Relaxed crystal structures

MgHf3Re2 (P4/mmm), relaxed in r2SCAN:
{"group": "P4/mmm", "cell": {"a": 3.317, "c": 10.424}, "sites": [["Mg", "1a", 0, 0, 0], ["Hf", "1d", 0.5, 0.5, 0.5], ["Hf", "2h", 0.5, 0.5, 0.1989], ["Re", "2g", 0, 0, 0.338]]}

Hf2VN3 (P-3m1), relaxed in r2SCAN:
{"group": "P-3m1", "cell": {"a": 3.166, "c": 7.554}, "sites": [["V", "1a", 0, 0, 0], ["N", "2d", "1/3", "2/3", 0.1599], ["Hf", "2d", "2/3", "1/3", 0.3227], ["N", "1b", 0, 0, 0.5]]}

CrHf2CN2 (P-3m1), relaxed in r2SCAN:
{"group": "P-3m1", "cell": {"a": 3.173, "c": 7.574}, "sites": [["Cr", "1a", 0, 0, 0], ["N", "2d", "1/3", "2/3", 0.1484], ["Hf", "2d", "2/3", "1/3", 0.3251], ["C", "1b", 0, 0, 0.5]]}

Hf2VN3 (C2/m), relaxed in r2SCAN:
{"group": "C2/m", "cell": {"a": 5.486, "b": 9.504, "c": 5.385, "beta": 109.78}, "sites": [["V", "4g", 0, 0.167, 0], ["Hf", "2b", 0, 0.5, 0], ["Hf", "2c", 0, 0, 0.5], ["Hf", "4h", 0, 0.6707, 0.5], ["N", "4i", 0.2494, 0, 0.2517], ["N", "8j", 0.2506, 0.3327, 0.2495]]}

CrHf2CN2 (C2/m), relaxed in r2SCAN:
{"group": "C2/m", "cell": {"a": 5.494, "b": 9.471, "c": 5.427, "beta": 110.31}, "sites": [["Cr", "4g", 0, 0.164, 0], ["Hf", "2b", 0, 0.5, 0], ["Hf", "2c", 0, 0, 0.5], ["Hf", "4h", 0, 0.6652, 0.5], ["C", "4i", 0.2391, 0, 0.2399], ["N", "8j", 0.2512, 0.3315, 0.245]]}

Hf2VN3 (Immm), relaxed in r2SCAN:
{"group": "Immm", "cell": {"a": 3.181, "b": 9.37, "c": 4.445}, "sites": [["V", "2a", 0, 0, 0], ["Hf", "4g", 0, 0.3373, 0], ["N", "2c", 0.5, 0.5, 0], ["N", "4h", 0, 0.3328, 0.5]]}
